Relaxed structures: Fm-3m Ag(111) on F-43m AlP(111)A

7 cells of Ag(111) on 4 of AlP(111)A, with [12-3] along [10-1]; the film is strained by +1.2% and +1.2% in the plane and −0.7% along its normal. The learned potential PET-MAD placed the film on the substrate, for up to three pairs of terminations. DFT then relaxed up to 6 Å on each side of the interface, with the rest of the substrate held and the rest of the film rigid, and the same atoms of each slab alone.

The interface (Ag35Al28P28), relaxed in r2SCAN+rVV10:
91
Lattice="7.7267 0 0 3.8633 6.6915 0 0 0 46.08" pbc="T T F"
Al 1.931 1.122 7.136
P 9.656 5.578 7.864
P 3.769 2.178 8.035
P 7.817 2.179 8.03
P 5.795 5.691 8.031
Al 5.792 3.353 8.554
Al 9.657 3.514 8.91
Al 7.87 6.611 8.911
Al 11.445 6.611 8.908
P 5.795 3.346 11.023
P 9.659 3.352 11.249
P 7.732 6.688 11.249
P 11.585 6.688 11.248
Al 1.932 1.115 11.973
Al 5.795 1.115 11.973
Al 3.863 4.461 11.973
Al 7.727 4.461 11.973
P 1.932 1.115 14.338
P 5.795 1.115 14.338
P 3.863 4.461 14.338
P 7.727 4.461 14.338
Al 3.863 2.231 15.127
Al 7.727 2.231 15.127
Al 5.795 5.576 15.127
Al 9.658 5.576 15.127
P 3.863 2.231 17.493
P 7.727 2.231 17.493
P 5.795 5.576 17.493
P 9.658 5.576 17.493
Al 0 0 18.281
Al 3.863 0 18.281
Al 1.932 3.346 18.281
Al 5.795 3.346 18.281
P 0 0 20.647
P 3.863 0 20.647
P 1.932 3.346 20.647
P 5.795 3.346 20.647
Al 1.932 1.115 21.436
Al 5.795 1.115 21.436
Al 3.863 4.461 21.436
Al 7.727 4.461 21.436
P 1.917 1.125 23.791
P 5.792 1.097 23.791
P 3.877 4.467 23.791
P 7.724 4.459 23.828
Al 3.863 2.229 24.524
Al 7.706 2.213 24.609
Al 5.789 5.6 24.606
Al 9.679 5.566 24.608
P 3.86 2.226 26.901
P 7.685 2.087 26.971
P 9.778 5.603 26.971
P 5.687 5.67 26.971
Al 9.559 3.343 27.463
Al 5.845 3.419 27.466
Al 7.757 6.602 27.465
Ag 11.57 6.671 28.529
Ag 4.982 0.932 29.717
Ag 2.173 1.864 29.712
Ag 7.195 2.797 29.676
Ag 4.372 3.824 29.71
Ag 9.382 4.817 29.675
Ag 6.536 5.699 29.667
Ag 1.59 0.279 31.958
Ag 6.639 1.217 31.959
Ag 3.845 2.204 32.02
Ag 8.829 3.178 31.983
Ag 6.058 4.097 31.978
Ag 3.302 5.116 31.964
Ag 8.232 6.037 31.982
Ag 3.295 0.607 34.296
Ag 8.262 1.563 34.296
Ag 5.503 2.519 34.296
Ag 2.743 3.475 34.296
Ag 7.71 4.431 34.296
Ag 4.951 5.387 34.296
Ag 9.918 6.343 34.296
Ag 4.952 0.929 36.626
Ag 2.193 1.885 36.626
Ag 7.16 2.841 36.626
Ag 4.4 3.797 36.626
Ag 9.367 4.753 36.626
Ag 6.608 5.709 36.626
Ag 3.848 6.665 36.626
Ag 1.641 0.289 38.962
Ag 6.608 1.245 38.962
Ag 3.848 2.201 38.962
Ag 8.816 3.157 38.962
Ag 6.056 4.113 38.962
Ag 3.296 5.069 38.962
Ag 8.264 6.025 38.962

The strained slab of Fm-3m Ag(111) alone (Ag35), relaxed in r2SCAN+rVV10:
35
Lattice="7.7267 0 0 3.8633 6.6915 0 0 0 22.4" pbc="T T F"
Ag 4.938 0.93 6.539
Ag 2.181 1.887 6.539
Ag 7.147 2.843 6.538
Ag 4.389 3.796 6.539
Ag 9.354 4.753 6.538
Ag 6.597 5.709 6.538
Ag 11.563 6.665 6.538
Ag 1.629 0.292 8.873
Ag 6.597 1.247 8.873
Ag 3.837 2.203 8.876
Ag 8.805 3.161 8.876
Ag 6.045 4.114 8.876
Ag 3.286 5.072 8.873
Ag 8.251 6.028 8.876
Ag 3.284 0.61 11.196
Ag 8.251 1.566 11.196
Ag 5.492 2.522 11.196
Ag 2.732 3.478 11.196
Ag 7.7 4.434 11.196
Ag 4.94 5.389 11.196
Ag 9.907 6.345 11.196
Ag 4.941 0.932 13.525
Ag 2.182 1.888 13.525
Ag 7.149 2.844 13.525
Ag 4.389 3.8 13.525
Ag 9.357 4.756 13.525
Ag 6.597 5.712 13.525
Ag 11.564 6.668 13.525
Ag 1.63 0.292 15.862
Ag 6.597 1.248 15.862
Ag 3.838 2.204 15.862
Ag 8.805 3.16 15.862
Ag 6.045 4.116 15.862
Ag 3.286 5.072 15.862
Ag 8.253 6.028 15.862

The interface (Ag35Al28P28), relaxed in r2SCAN+rVV10:
91
Lattice="7.7267 0 0 3.8633 6.6915 0 0 0 46.08" pbc="T T F"
P 3.901 2.259 7.087
P 7.685 2.257 7.086
P 5.793 5.533 7.085
Al 5.794 3.351 8.046
Al 0.399 0.234 8.079
Al 3.464 0.234 8.079
Al 1.93 2.893 8.079
P 5.795 3.35 10.424
P 9.658 3.374 10.397
P 7.748 6.683 10.399
P 11.57 6.683 10.396
Al 1.931 1.119 11.192
Al 5.796 1.139 11.185
Al 3.88 4.456 11.186
Al 7.71 4.455 11.185
P 1.932 1.115 13.559
P 5.795 1.115 13.559
P 3.863 4.461 13.559
P 7.727 4.461 13.559
Al 3.863 2.231 14.347
Al 7.727 2.231 14.347
Al 5.795 5.576 14.347
Al 9.658 5.576 14.347
P 3.863 2.231 16.713
P 7.727 2.231 16.713
P 5.795 5.576 16.713
P 9.658 5.576 16.713
Al 0 0 17.502
Al 3.863 0 17.502
Al 1.932 3.346 17.502
Al 5.795 3.346 17.502
P 0 0 19.867
P 3.863 0 19.867
P 1.932 3.346 19.867
P 5.795 3.346 19.867
Al 1.932 1.115 20.656
Al 5.795 1.115 20.656
Al 3.863 4.461 20.656
Al 7.727 4.461 20.656
P 1.928 1.115 23.033
P 5.805 1.086 23.021
P 3.827 4.463 23.022
P 7.744 4.49 23.02
Al 3.89 2.228 23.775
Al 7.708 2.26 23.769
Al 5.776 5.549 23.769
Al 9.656 5.578 23.921
P 3.957 2.237 26.122
P 7.66 2.321 26.113
P 5.744 5.483 26.113
P 9.65 5.577 26.395
Al 0.082 0.11 26.944
Al 3.717 0.023 26.961
Al 1.97 3.216 26.96
Al 5.784 3.348 27.181
P 1.902 1.113 28.334
Ag 5.203 1.811 29.594
Ag 7.388 3.611 29.584
Ag 4.739 4.597 29.596
Ag 9.635 5.572 29.557
Ag 7.786 0.697 29.804
Ag 2.486 2.925 29.794
Ag 7.059 6.405 29.79
Ag 4.736 0.196 32.027
Ag 1.914 1.119 32.006
Ag 9.031 4.025 32.03
Ag 3.567 5.826 32.032
Ag 6.878 2.086 32.052
Ag 4.124 3.025 32.055
Ag 6.321 4.934 32.051
Ag 6.331 0.479 34.36
Ag 3.571 1.435 34.36
Ag 8.539 2.391 34.36
Ag 5.779 3.347 34.36
Ag 3.019 4.303 34.36
Ag 7.987 5.259 34.36
Ag 5.227 6.215 34.36
Ag 7.988 0.801 36.689
Ag 5.228 1.758 36.689
Ag 2.469 2.713 36.689
Ag 7.436 3.669 36.689
Ag 4.677 4.625 36.689
Ag 9.644 5.581 36.689
Ag 6.884 6.537 36.689
Ag 4.677 0.162 39.026
Ag 1.917 1.118 39.026
Ag 6.884 2.074 39.026
Ag 4.125 3.03 39.026
Ag 9.092 3.985 39.026
Ag 6.332 4.941 39.026
Ag 3.573 5.897 39.026
